Relaxed point defects in Ag2SnTe2Se (Cmc21)

Each is one defect in a periodic cell, named by the atoms that it adds and removes. Nearby atoms may have rearranged, and its site needn't be the most stable one. Unless it was free, the lattice is the bulk crystal's, which may come from another functional.

One Se vacancy (Ag16Se7Sn8Te16, charge -2), relaxed in r2SCAN+rVV10:
47
Lattice="0 -7.6246 7.2447 0 -7.6246 -7.2447 13.4554 0 0" pbc="T T T"
Se 13.446 -10.095 -4.609
Se 6.737 -6.338 -4.605
Te 2.127 -6.071 -4.636
Te 4.45 -10.008 -4.541
Te 9.02 -9.996 -4.547
Te 11.367 -6.053 -4.544
Ag 2.081 -8.663 -3.794
Sn 6.733 -8.802 -3.682
Ag 11.377 -8.66 -3.744
Ag 4.527 -5.127 -3.686
Ag 8.938 -5.087 -3.696
Sn 0.061 -4.782 -3.175
Se 13.438 -12.657 -0.98
Te 2.222 -9.002 -1.035
Te 11.231 -8.952 -0.986
Se 6.726 -8.897 -1.002
Se 6.722 -1.222 -1.01
Te 4.402 -12.844 -0.862
Te 4.477 -5.077 -0.916
Te 8.946 -5.089 -0.928
Te 2.02 -1.624 -0.896
Te 9.065 -12.88 -0.811
Te 11.422 -1.626 -0.836
Ag 2.022 -14.25 -0.101
Ag 8.905 -10.207 -0.053
Sn 6.712 -6.413 -0.074
Ag 4.522 -2.422 -0.056
Ag 8.904 -2.426 -0.06
Ag 11.463 -14.264 0.009
Sn 6.717 -14.028 -0.043
Ag 4.56 -10.193 -0.02
Sn 13.452 -10.219 0.014
Sn 0.003 -3.527 -0.047
Ag 2.456 -6.6 0.173
Ag 10.955 -6.558 0.238
Se 0.005 -10.113 2.589
Se 6.747 -6.283 2.606
Te 4.474 -10.071 2.737
Te 8.975 -10.043 2.713
Te 2.24 -6.183 2.841
Te 11.202 -6.229 2.907
Sn 6.722 -8.755 3.541
Ag 2.116 -8.839 3.631
Ag 4.643 -4.97 3.648
Sn 13.446 -4.819 3.627
Ag 11.352 -8.895 3.692
Ag 8.837 -4.936 3.703

One Se vacancy (Ag16Se7Sn8Te16, charge -1, atomic moments summing to 0.7 μB), relaxed in r2SCAN+rVV10:
47
Lattice="0 -7.6246 7.2447 0 -7.6246 -7.2447 13.4554 0 0" pbc="T T T"
Se 13.446 -10.085 -4.655
Se 6.73 -6.348 -4.605
Te 2.136 -6.135 -4.586
Te 4.458 -10.038 -4.535
Te 9.012 -10.005 -4.548
Te 11.339 -6.121 -4.502
Ag 2.099 -8.733 -3.782
Sn 6.731 -8.801 -3.672
Ag 11.374 -8.726 -3.718
Ag 4.531 -5.115 -3.701
Ag 8.919 -5.066 -3.73
Sn 0.048 -4.848 -3.184
Se 13.447 -12.652 -1.011
Te 2.235 -9.046 -1.029
Te 11.213 -9.014 -0.977
Se 6.721 -8.856 -0.991
Te 8.974 -5.113 -0.954
Se 6.728 -1.246 -1
Te 9.024 -12.85 -0.851
Te 4.443 -12.81 -0.878
Te 4.472 -5.093 -0.933
Te 2.105 -1.468 -0.876
Te 11.366 -1.47 -0.796
Ag 2.058 -14.098 -0.071
Ag 8.857 -10.205 -0.052
Sn 6.721 -6.386 -0.062
Sn 0.016 -3.252 -0.131
Ag 8.906 -2.49 -0.062
Sn 6.72 -14.052 -0.039
Ag 11.426 -14.091 0.023
Sn 0 -10.232 0.023
Ag 4.592 -10.179 -0.01
Ag 4.539 -2.467 -0.048
Ag 2.525 -6.669 0.186
Ag 10.897 -6.643 0.255
Se 13.446 -10.162 2.61
Se 6.742 -6.324 2.617
Te 4.456 -10.075 2.739
Te 8.994 -10.033 2.704
Te 2.242 -6.205 2.834
Te 11.197 -6.25 2.905
Ag 2.083 -8.86 3.63
Sn 6.721 -8.795 3.557
Ag 4.644 -5.003 3.629
Sn 13.445 -4.83 3.586
Ag 11.364 -8.905 3.722
Ag 8.826 -4.949 3.658

One Te vacancy (Ag16Se8Sn8Te15, charge -2), loosely relaxed in r2SCAN+rVV10:
47
Lattice="0 -7.6246 7.2447 0 -7.6246 -7.2447 13.4554 0 0" pbc="T T T"
Se 13.344 -10.188 -4.751
Se 6.491 -6.451 -4.719
Te 4.525 -10.053 -4.641
Te 8.991 -10.172 -4.507
Te 11.04 -6.042 -4.206
Sn 0.362 -5.309 -4.174
Ag 11.309 -8.731 -3.832
Sn 6.777 -8.849 -3.642
Ag 8.435 -5.036 -3.633
Ag 2.066 -9.601 -3.525
Ag 5.454 -4.504 -3.198
Se 13.395 -4.924 -1.26
Te 9.03 -12.763 -0.994
Te 11.356 -9.12 -1.031
Se 6.757 -1.268 -1.045
Te 4.55 -12.669 -0.872
Te 2.255 -8.959 -0.901
Se 6.84 -8.882 -0.945
Te 4.363 -5.414 -0.894
Te 8.99 -5.191 -0.934
Te 11.212 -1.262 -0.947
Te 2.328 -1.439 -0.83
Ag 2.245 -14.035 -0.452
Ag 11.466 -6.469 -0.233
Ag 4.7 -2.775 -0.156
Sn 6.797 -14.047 -0.125
Sn 13.425 -2.668 -0.105
Ag 9.001 -10.168 -0.002
Ag 4.645 -10.042 0.041
Sn 6.745 -6.42 -0.003
Ag 1.738 -6.35 -0.04
Ag 8.934 -2.579 -0.024
Se 0.058 -12.852 0.128
Sn 0.073 -10.285 0.205
Ag 11.055 -14.126 0.343
Te 11.272 -6.209 2.516
Te 9.005 -10.084 2.74
Se 6.599 -6.289 2.668
Te 2.013 -6.14 2.681
Se 0.025 -10.187 2.801
Te 4.423 -9.972 2.774
Sn 6.758 -8.756 3.527
Ag 8.897 -5.259 3.495
Ag 11.362 -8.726 3.552
Ag 4.329 -4.995 3.611
Ag 2.026 -8.663 3.704
Sn 13.274 -4.837 4.026

One Ag vacancy (Ag15Se8Sn8Te16, charge -1), relaxed in r2SCAN+rVV10:
47
Lattice="0 -7.6246 7.2447 0 -7.6246 -7.2447 13.4554 0 0" pbc="T T T"
Te 2.192 -6.186 -4.911
Se 0.068 -10.172 -4.613
Se 6.728 -6.383 -4.602
Te 4.471 -10.113 -4.479
Te 9.007 -10.061 -4.521
Te 11.209 -6.25 -4.495
Sn 6.73 -8.831 -3.654
Ag 2.169 -8.65 -3.691
Ag 4.47 -5.188 -3.671
Sn 0.07 -5.034 -3.691
Ag 11.395 -8.879 -3.622
Ag 8.84 -5.034 -3.632
Se 0.198 -12.706 -0.964
Se 6.659 -8.905 -0.974
Se 0.025 -5.072 -1.003
Se 6.734 -1.268 -0.98
Te 9.034 -12.828 -0.905
Te 2.272 -8.985 -0.935
Te 11.203 -8.974 -0.872
Te 8.971 -5.209 -0.883
Te 4.462 -5.119 -0.91
Te 11.242 -1.342 -0.839
Te 2.219 -1.107 -0.772
Te 4.324 -13.056 -0.725
Sn 0.017 -10.265 -0.052
Sn 0.087 -2.612 -0.061
Sn 6.747 -14.049 -0.049
Ag 11.491 -13.932 -0.003
Ag 4.557 -10.382 -0.043
Ag 8.821 -10.206 -0.034
Ag 2.144 -6.389 0.003
Sn 6.688 -6.436 -0.028
Ag 11.365 -6.362 0.028
Ag 8.869 -2.572 -0.033
Ag 4.505 -2.494 -0.018
Se 0.027 -10.179 2.632
Te 4.467 -10.134 2.739
Te 8.988 -10.046 2.718
Se 6.661 -6.363 2.653
Te 2.24 -6.26 2.749
Te 11.206 -6.264 2.769
Sn 6.705 -8.828 3.587
Ag 8.816 -5.056 3.587
Sn 0.001 -4.969 3.638
Ag 2.147 -8.872 3.722
Ag 11.371 -8.888 3.659
Ag 4.562 -5.057 3.81

One Sn vacancy (Ag16Se8Sn7Te16, charge -2), loosely relaxed in r2SCAN+rVV10:
47
Lattice="0 -7.6246 7.2447 0 -7.6246 -7.2447 13.4554 0 0" pbc="T T T"
Se 0.068 -10.241 -4.607
Te 4.532 -10.219 -4.578
Se 6.439 -6.464 -4.637
Te 9.044 -9.996 -4.522
Te 1.685 -6.183 -4.433
Te 12.292 -6.22 -4.344
Ag 2.26 -8.792 -3.855
Ag 11.454 -8.737 -3.784
Sn 6.713 -8.885 -3.615
Ag 8.123 -4.838 -3.49
Ag 4.733 -4.803 -3.438
Se 13.374 -4.996 -1.226
Se 13.447 -12.607 -1.004
Te 2.206 -8.928 -1.049
Te 11.162 -8.914 -0.985
Te 2.163 -1.352 -0.962
Se 6.693 -1.257 -1.017
Te 4.426 -12.764 -0.856
Se 6.735 -8.925 -0.929
Te 9.038 -5.212 -0.938
Te 11.244 -1.354 -0.913
Te 4.354 -5.324 -0.8
Te 9.127 -12.935 -0.699
Sn 6.709 -14.035 -0.071
Ag 4.507 -2.607 -0.142
Ag 8.872 -2.557 -0.059
Ag 8.925 -10.245 -0.009
Ag 4.483 -10.118 0.004
Sn 13.422 -10.116 -0.003
Ag 1.69 -6.391 -0.009
Sn 6.751 -6.422 -0.041
Sn 13.443 -2.796 -0.049
Ag 2.099 -14.041 0.12
Ag 11.592 -6.352 0.053
Ag 11.568 -14.153 0.313
Se 13.439 -10.489 2.482
Se 6.85 -6.373 2.658
Te 2.25 -6.325 2.697
Te 9.067 -10.089 2.758
Te 4.343 -9.945 2.752
Te 11.202 -6.312 2.778
Sn 6.743 -8.866 3.534
Ag 1.646 -8.884 3.558
Ag 11.719 -8.933 3.595
Ag 4.639 -5.198 3.631
Sn 0.021 -5.013 3.619
Ag 8.972 -4.945 3.788

One Sn vacancy (Ag16Se8Sn7Te16, charge -1, atomic moments summing to 0.6 μB), relaxed in r2SCAN+rVV10:
47
Lattice="0 -7.6246 7.2447 0 -7.6246 -7.2447 13.4554 0 0" pbc="T T T"
Se 0.018 -10.308 -4.63
Te 1.494 -6.426 -4.609
Se 6.545 -6.443 -4.631
Te 12.205 -6.435 -4.583
Te 4.504 -10.152 -4.548
Te 9.028 -10.033 -4.518
Ag 2.152 -8.922 -3.714
Sn 6.73 -8.875 -3.608
Ag 11.424 -8.867 -3.633
Ag 8.17 -4.774 -3.425
Ag 5.045 -4.666 -3.328
Se 13.386 -4.985 -1.323
Se 0.028 -12.587 -1.054
Te 2.231 -8.92 -0.952
Te 2.194 -1.371 -0.952
Se 6.709 -1.224 -0.996
Se 6.728 -8.892 -0.925
Te 11.186 -8.908 -0.893
Te 9.041 -5.197 -0.874
Te 11.242 -1.342 -0.892
Te 9.051 -12.785 -0.804
Te 4.453 -12.728 -0.847
Te 4.363 -5.274 -0.781
Sn 6.73 -14.015 -0.06
Sn 13.446 -2.806 -0.072
Ag 4.557 -2.593 -0.086
Ag 2.125 -14.013 -0.026
Ag 11.431 -13.999 0.042
Sn 13.447 -10.146 0.044
Sn 6.739 -6.412 -0.026
Ag 1.704 -6.338 -0.022
Ag 11.609 -6.304 0.039
Ag 8.859 -2.543 -0.041
Ag 8.884 -10.152 0.07
Ag 4.53 -10.105 0.061
Se 0.002 -10.625 2.527
Te 2.258 -6.366 2.68
Se 6.781 -6.364 2.663
Te 9.102 -10.027 2.811
Te 4.354 -9.923 2.796
Te 11.196 -6.381 2.754
Ag 11.793 -8.955 3.633
Ag 1.603 -8.897 3.582
Sn 6.751 -8.84 3.557
Sn 0.011 -5.079 3.565
Ag 4.588 -5.138 3.637
Ag 8.929 -5.018 3.669

One Sn vacancy (Ag16Se8Sn7Te16, charge -3, atomic moments summing to 0.6 μB), relaxed in r2SCAN+rVV10:
47
Lattice="0 -7.6246 7.2447 0 -7.6246 -7.2447 13.4554 0 0" pbc="T T T"
Se 13.408 -10.133 -4.57
Se 6.677 -6.362 -4.594
Te 4.458 -10.089 -4.525
Te 8.983 -10.112 -4.514
Te 1.809 -6.082 -4.519
Te 11.681 -5.945 -4.298
Ag 2.153 -8.648 -3.782
Ag 11.2 -8.546 -3.845
Sn 6.72 -8.83 -3.657
Ag 4.309 -5.289 -3.651
Ag 9.026 -5.291 -3.738
Se 13.454 -5.012 -1.155
Se 13.4 -12.613 -0.963
Te 2.241 -8.944 -0.988
Se 6.725 -8.893 -0.958
Te 11.22 -8.927 -1.006
Te 9.054 -5.252 -0.953
Te 2.205 -1.37 -0.953
Se 6.756 -1.301 -0.977
Te 4.412 -5.25 -0.873
Te 11.286 -1.327 -0.903
Te 4.455 -12.789 -0.833
Te 9.027 -12.833 -0.789
Sn 6.747 -6.396 -0.051
Ag 4.553 -2.588 -0.063
Ag 8.963 -2.62 -0.061
Ag 2.072 -14.05 0.039
Sn 6.721 -14.087 -0.039
Ag 8.927 -10.144 0.013
Ag 1.89 -6.362 0.032
Ag 11.552 -6.353 0.042
Sn 0.015 -2.784 -0.011
Ag 4.537 -10.14 0.074
Sn 13.447 -10.139 0.059
Ag 11.324 -14.11 0.333
Se 0.031 -10.401 2.558
Se 6.748 -6.396 2.634
Te 4.413 -10.186 2.828
Te 9.041 -10.158 2.775
Te 11.216 -6.3 2.774
Te 2.243 -6.233 2.766
Ag 1.944 -8.896 3.496
Sn 6.729 -8.91 3.549
Ag 11.54 -8.961 3.561
Ag 4.638 -5.072 3.66
Ag 8.876 -5.095 3.701
Sn 13.439 -4.932 3.652

One interstitial Se atom (Ag16Se9Sn8Te16, charge -2), loosely relaxed in r2SCAN+rVV10:
49
Lattice="0 -7.6246 7.2447 0 -7.6246 -7.2447 13.4554 0 0" pbc="T T T"
Sn 7.838 -6.959 -6.475
Te 11.068 -6.277 -4.667
Te 8.955 -10.17 -4.563
Se 13.435 -10.165 -4.64
Te 2.201 -6.282 -4.6
Te 4.508 -10.163 -4.426
Sn 13.365 -5.094 -3.759
Ag 2.141 -8.88 -3.658
Ag 11.274 -8.873 -3.712
Ag 4.534 -4.986 -3.663
Sn 6.772 -9.064 -3.323
Se 6.84 -6.51 -3.332
Ag 9.091 -5.001 -3.248
Te 8.706 -12.821 -1.251
Se 13.343 -4.976 -1.07
Te 4.367 -12.734 -1.037
Se 13.409 -12.583 -1.008
Te 11.126 -8.96 -0.962
Te 2.156 -8.785 -0.906
Te 4.351 -5.04 -0.871
Te 2.235 -1.382 -0.868
Te 11.125 -1.15 -0.809
Se 6.735 -9.144 -0.7
Sn 6.674 -6.503 -0.512
Te 9.026 -5.041 -0.512
Ag 11.13 -13.599 -0.202
Ag 2.05 -13.968 -0.14
Sn 13.41 -10.141 -0.057
Sn 13.356 -2.542 -0.082
Ag 8.63 -2.305 -0.13
Ag 8.996 -10.457 0.014
Ag 4.381 -10.195 -0.049
Ag 11.403 -6.429 0.003
Ag 1.996 -6.185 0.025
Ag 4.719 -2.476 0.074
Se 5.312 -13.794 1.121
Se 6.74 -6.527 2.315
Se 13.404 -10.216 2.612
Te 8.954 -10.205 2.735
Te 4.393 -10.017 2.704
Te 11.294 -6.418 2.742
Te 2.261 -6.241 2.755
Ag 8.846 -5.21 3.232
Sn 6.716 -8.822 3.52
Ag 4.816 -5.227 3.478
Ag 2.038 -8.855 3.63
Sn 13.448 -4.982 3.566
Ag 11.256 -9.015 3.706
Se 6.566 -8.661 6.084

One interstitial Se atom (Ag16Se9Sn8Te16, charge -1, atomic moments summing to 0.7 μB), loosely relaxed in r2SCAN+rVV10:
49
Lattice="0 -7.6246 7.2447 0 -7.6246 -7.2447 13.4554 0 0" pbc="T T T"
Sn 7.857 -7.016 -6.532
Te 11.08 -6.276 -4.656
Se 13.438 -10.157 -4.647
Te 2.196 -6.257 -4.585
Te 8.947 -10.162 -4.535
Te 4.479 -10.149 -4.41
Ag 11.284 -8.878 -3.692
Ag 4.69 -5.138 -3.741
Sn 13.36 -5.068 -3.746
Ag 2.11 -8.849 -3.646
Sn 6.747 -9.036 -3.326
Se 6.943 -6.466 -3.303
Ag 9.138 -4.901 -3.268
Te 8.613 -12.808 -1.277
Se 13.374 -4.957 -1.061
Te 4.377 -12.76 -0.968
Se 13.332 -12.578 -1.013
Te 11.13 -8.922 -0.948
Te 2.162 -8.799 -0.899
Te 4.359 -5.03 -0.944
Te 2.24 -1.313 -0.843
Te 11.134 -1.133 -0.826
Se 6.715 -9.127 -0.701
Sn 6.686 -6.491 -0.464
Te 9.035 -5.02 -0.535
Ag 11.029 -13.589 -0.191
Ag 1.98 -13.882 -0.122
Sn 13.402 -10.141 -0.057
Sn 13.367 -2.519 -0.085
Ag 8.665 -2.297 -0.079
Ag 9 -10.452 -0.04
Ag 4.366 -10.203 -0.02
Ag 11.413 -6.381 0.001
Ag 2.03 -6.186 0.025
Ag 4.669 -2.479 0.088
Se 5.204 -14.047 1.095
Se 6.691 -6.504 2.33
Se 13.428 -10.206 2.613
Te 4.434 -10.129 2.735
Te 8.996 -10.144 2.684
Te 11.304 -6.4 2.738
Te 2.248 -6.3 2.758
Ag 8.845 -5.223 3.203
Sn 6.733 -8.83 3.501
Ag 4.726 -5.206 3.496
Sn 0.002 -4.969 3.56
Ag 11.303 -8.998 3.696
Ag 2.102 -8.929 3.656
Se 6.574 -8.726 6.068

One interstitial Te atom (Ag16Se8Sn8Te17, charge -2), loosely relaxed in r2SCAN+rVV10:
49
Lattice="0 -7.6246 7.2447 0 -7.6246 -7.2447 13.4554 0 0" pbc="T T T"
Sn 8.156 -6.936 -6.386
Te 10.977 -6.328 -4.719
Se 13.448 -10.139 -4.629
Te 2.246 -6.237 -4.593
Te 8.939 -10.254 -4.516
Te 4.492 -10.158 -4.448
Sn 13.317 -5.153 -3.771
Ag 11.252 -8.903 -3.711
Ag 2.155 -8.834 -3.654
Ag 4.518 -4.863 -3.57
Sn 6.759 -9.148 -3.261
Se 6.839 -6.597 -3.28
Ag 9.02 -4.996 -3.318
Te 8.861 -12.821 -1.226
Te 4.439 -12.7 -1.165
Se 13.341 -4.955 -1.061
Se 0.078 -12.563 -1.016
Te 11.124 -8.895 -0.963
Te 2.138 -8.773 -0.907
Te 2.257 -1.414 -0.854
Te 4.382 -5.037 -0.815
Te 11.108 -1.206 -0.824
Se 6.71 -9.165 -0.646
Te 8.984 -4.93 -0.577
Sn 6.701 -6.514 -0.47
Ag 11.309 -13.675 -0.252
Ag 2.192 -13.989 -0.144
Ag 4.327 -10.227 -0.061
Sn 13.388 -10.126 -0.056
Sn 13.363 -2.544 -0.068
Ag 9.005 -10.411 -0.028
Ag 11.331 -6.334 -0.02
Ag 1.981 -6.173 0.005
Ag 8.511 -2.198 -0.012
Ag 4.831 -2.451 0.054
Te 5.369 -13.871 1.209
Se 6.704 -6.541 2.32
Se 13.344 -10.255 2.598
Te 8.938 -10.198 2.696
Te 4.33 -9.954 2.684
Te 11.278 -6.433 2.726
Te 2.17 -6.309 2.734
Ag 8.81 -5.31 3.261
Ag 4.687 -5.241 3.319
Sn 6.694 -8.858 3.519
Sn 13.413 -4.964 3.559
Ag 11.232 -9.027 3.697
Ag 1.936 -8.909 3.67
Se 6.549 -8.514 6.053

One interstitial Te atom (Ag16Se8Sn8Te17, charge -1, atomic moments summing to 0.7 μB), loosely relaxed in r2SCAN+rVV10:
49
Lattice="0 -7.6246 7.2447 0 -7.6246 -7.2447 13.4554 0 0" pbc="T T T"
Sn 8.14 -7.004 -6.433
Te 5.189 -6.609 -6.147
Te 10.968 -6.297 -4.697
Se 13.42 -10.155 -4.634
Te 2.194 -6.236 -4.581
Te 8.908 -10.199 -4.492
Te 4.456 -10.145 -4.415
Ag 11.254 -8.875 -3.701
Ag 4.685 -5.174 -3.669
Sn 13.288 -5.111 -3.746
Ag 2.081 -8.837 -3.649
Sn 6.721 -9.051 -3.286
Se 6.976 -6.478 -3.269
Ag 9.131 -4.817 -3.255
Te 8.709 -12.822 -1.248
Te 4.452 -12.703 -1.089
Se 13.434 -12.558 -1.007
Te 11.136 -8.886 -0.955
Se 13.369 -4.957 -1.043
Te 2.169 -8.797 -0.904
Te 4.372 -5.003 -0.884
Te 2.226 -1.339 -0.853
Te 11.132 -1.16 -0.828
Se 6.696 -9.109 -0.672
Te 9.016 -4.931 -0.533
Sn 6.701 -6.464 -0.448
Ag 11.166 -13.606 -0.232
Ag 2.099 -13.891 -0.134
Ag 8.993 -10.414 -0.095
Sn 13.362 -2.537 -0.069
Ag 4.349 -10.214 0.003
Sn 13.397 -10.118 -0.045
Ag 11.366 -6.34 0.009
Ag 2.026 -6.189 0.005
Ag 8.599 -2.204 -0.014
Ag 4.723 -2.413 0.067
Se 6.666 -6.533 2.325
Se 13.396 -10.229 2.611
Te 9.002 -10.114 2.625
Te 4.416 -10.178 2.744
Te 2.183 -6.35 2.736
Te 11.271 -6.404 2.75
Ag 8.796 -5.268 3.226
Ag 4.645 -5.221 3.363
Sn 6.721 -8.878 3.475
Ag 2.081 -8.982 3.649
Sn 13.43 -4.974 3.564
Ag 11.294 -9.006 3.697
Se 6.588 -8.625 6.017

One interstitial Ag atom (Ag17Se8Sn8Te16, charge +1), relaxed in r2SCAN+rVV10:
49
Lattice="0 -7.6246 7.2447 0 -7.6246 -7.2447 13.4554 0 0" pbc="T T T"
Se 0 -10.251 -4.619
Se 6.725 -6.28 -4.616
Te 2.253 -6.217 -4.551
Te 11.21 -6.26 -4.511
Te 4.408 -9.921 -4.388
Te 9.052 -9.886 -4.438
Sn 6.728 -8.673 -3.586
Ag 4.589 -5.069 -3.572
Sn 0 -4.977 -3.644
Ag 8.876 -5.042 -3.631
Ag 11.596 -8.771 -3.488
Ag 1.867 -8.727 -3.545
Se 13.451 -12.718 -0.956
Se 0 -5.096 -0.979
Te 4.465 -12.809 -0.914
Te 8.991 -12.843 -0.946
Te 2.256 -9.017 -0.866
Se 6.726 -8.948 -0.946
Te 8.995 -5.246 -0.895
Te 2.284 -1.426 -0.857
Se 6.73 -1.278 -0.947
Te 11.191 -8.986 -0.812
Te 4.455 -5.213 -0.84
Te 11.171 -1.406 -0.835
Ag 2.128 -14.049 -0.054
Sn 6.725 -14.05 -0.05
Ag 11.329 -14.033 -0.007
Ag 8.852 -10.273 -0.008
Sn 13.453 -10.273 0.001
Ag 4.6 -10.234 0.038
Sn 6.728 -6.509 -0.041
Ag 2.079 -6.425 0.049
Sn 13.453 -2.654 -0.036
Ag 11.374 -6.383 0.087
Ag 8.833 -2.671 0.054
Ag 4.632 -2.626 0.099
Ag 6.732 -3.686 1.707
Se 6.747 -6.433 2.615
Se 0.008 -10.153 2.673
Te 9.005 -10.07 2.723
Te 4.45 -10.098 2.766
Te 11.165 -6.263 2.809
Te 2.304 -6.233 2.769
Ag 8.795 -4.926 3.55
Sn 6.728 -8.908 3.636
Sn 0.006 -5.048 3.622
Ag 4.699 -4.967 3.584
Ag 11.336 -8.876 3.676
Ag 2.132 -8.834 3.654

One interstitial Sn atom (Ag16Se8Sn9Te16, charge +2), relaxed in r2SCAN+rVV10:
49
Lattice="0 -7.6246 7.2447 0 -7.6246 -7.2447 13.4554 0 0" pbc="T T T"
Sn 4.035 -7.801 -6.018
Te 9.043 -10.053 -4.569
Se 6.754 -6.431 -4.649
Se 0.08 -10.147 -4.545
Te 11.089 -6.343 -4.486
Te 2.105 -6.096 -4.455
Te 4.548 -10.358 -4.352
Ag 2.284 -8.782 -3.7
Sn 6.818 -8.866 -3.59
Ag 11.394 -8.928 -3.572
Ag 4.661 -5.134 -3.639
Ag 8.8 -5.075 -3.576
Sn 13.197 -4.885 -3.614
Te 9.058 -12.713 -0.973
Se 13.347 -12.636 -0.991
Se 13.404 -5.022 -0.963
Se 6.71 -1.231 -1.012
Te 2.246 -8.991 -0.94
Se 6.715 -8.906 -0.937
Te 11.173 -8.928 -0.856
Te 4.43 -5.262 -0.909
Te 8.97 -5.17 -0.86
Te 2.226 -1.417 -0.934
Te 11.182 -1.322 -0.864
Te 4.463 -12.797 -0.849
Ag 1.913 -13.958 -0.065
Sn 6.853 -13.998 -0.114
Ag 2.035 -6.404 -0.068
Ag 8.811 -2.545 -0.057
Ag 11.303 -13.99 0.047
Ag 4.565 -10.156 -0.007
Ag 8.852 -10.159 0.023
Sn 13.429 -10.188 -0.04
Sn 6.725 -6.446 -0.032
Ag 11.331 -6.341 0.041
Ag 4.661 -2.726 0.022
Sn 13.377 -2.619 0.065
Se 0.002 -10.106 2.639
Se 6.788 -6.429 2.627
Te 4.479 -10.148 2.734
Te 9.021 -10.121 2.746
Te 2.219 -6.233 2.66
Te 11.187 -6.264 2.764
Sn 6.748 -8.882 3.547
Ag 2.19 -8.831 3.502
Ag 8.847 -5.009 3.547
Sn 13.435 -4.997 3.597
Ag 11.331 -8.859 3.651
Ag 4.623 -5.446 3.707

Se in place of one Ag atom (Ag15Se9Sn8Te16, charge +1), loosely relaxed in r2SCAN+rVV10:
48
Lattice="0 -7.6246 7.2447 0 -7.6246 -7.2447 13.4554 0 0" pbc="T T T"
Se 13.379 -10.173 -4.64
Te 8.97 -10.08 -4.556
Se 6.745 -6.398 -4.614
Te 11.161 -6.277 -4.57
Te 4.46 -10.132 -4.45
Te 2.359 -6.291 -4.337
Ag 2.065 -8.989 -3.663
Sn 13.386 -4.97 -3.734
Ag 11.294 -8.856 -3.629
Sn 6.727 -8.843 -3.647
Ag 4.775 -4.993 -3.567
Ag 8.835 -5.043 -3.63
Se 0.119 -12.651 -1.023
Se 6.668 -8.899 -0.978
Se 13.412 -5.056 -1.041
Te 2.311 -1.692 -0.964
Se 6.7 -1.209 -1.01
Te 9.047 -12.753 -0.936
Te 2.165 -8.947 -0.931
Te 11.105 -8.907 -0.906
Te 4.454 -5.197 -0.864
Te 8.958 -5.146 -0.898
Te 11.169 -1.254 -0.89
Te 4.548 -12.679 -0.83
Sn 13.347 -10.225 -0.119
Sn 13.351 -2.635 -0.051
Ag 8.827 -2.521 -0.057
Sn 6.847 -14.049 -0.02
Ag 11.457 -13.865 -0.047
Ag 8.795 -10.166 -0.014
Ag 2.052 -6.361 -0.034
Sn 6.727 -6.443 -0.036
Ag 11.329 -6.325 -0.013
Ag 4.493 -10.016 0.073
Ag 4.764 -2.641 0.096
Se 2.868 -14.424 0.377
Se 13.446 -10.162 2.557
Se 6.676 -6.353 2.644
Te 8.985 -10.07 2.716
Te 11.147 -6.288 2.713
Te 2.17 -6.22 2.701
Te 4.43 -10.045 2.798
Ag 11.353 -8.883 3.621
Ag 2.05 -8.786 3.606
Sn 6.735 -8.796 3.559
Ag 8.807 -5.054 3.575
Sn 13.363 -4.979 3.605
Ag 4.507 -5.119 3.66

Te in place of one Ag atom (Ag15Se8Sn8Te17, charge +1), loosely relaxed in r2SCAN+rVV10:
48
Lattice="0 -7.6246 7.2447 0 -7.6246 -7.2447 13.4554 0 0" pbc="T T T"
Se 13.373 -10.164 -4.651
Te 8.954 -10.072 -4.558
Se 6.739 -6.386 -4.623
Te 11.15 -6.282 -4.58
Te 4.439 -10.119 -4.443
Te 2.347 -6.218 -4.179
Ag 2.039 -8.961 -3.666
Sn 6.711 -8.832 -3.651
Sn 13.342 -4.951 -3.692
Ag 11.285 -8.857 -3.637
Ag 8.832 -5.046 -3.634
Ag 4.832 -4.937 -3.524
Te 2.32 -1.967 -1.085
Se 0.144 -12.629 -1.032
Se 6.667 -8.905 -0.983
Se 13.336 -5.111 -1.007
Se 6.736 -1.179 -1.027
Te 4.589 -12.662 -0.869
Te 9.09 -12.746 -0.941
Te 2.154 -8.947 -0.924
Te 11.089 -8.922 -0.918
Te 8.948 -5.13 -0.903
Te 11.182 -1.242 -0.884
Te 4.475 -5.178 -0.825
Sn 13.333 -10.216 -0.107
Ag 2.048 -6.349 -0.06
Sn 13.335 -2.677 -0.065
Ag 8.838 -2.508 -0.057
Sn 6.882 -14.022 -0.028
Ag 11.499 -13.857 -0.046
Ag 8.784 -10.174 -0.017
Sn 6.734 -6.452 -0.041
Ag 11.258 -6.36 0.014
Ag 4.484 -10.01 0.067
Ag 4.866 -2.614 0.126
Te 2.854 -14.566 0.396
Se 13.431 -10.154 2.563
Se 6.693 -6.343 2.634
Te 8.988 -10.073 2.708
Te 11.139 -6.287 2.734
Te 2.164 -6.197 2.683
Te 4.435 -10.018 2.79
Sn 6.748 -8.78 3.544
Ag 11.342 -8.887 3.63
Ag 2.036 -8.754 3.566
Ag 4.519 -5.115 3.621
Ag 8.803 -5.039 3.581
Sn 13.357 -4.968 3.599
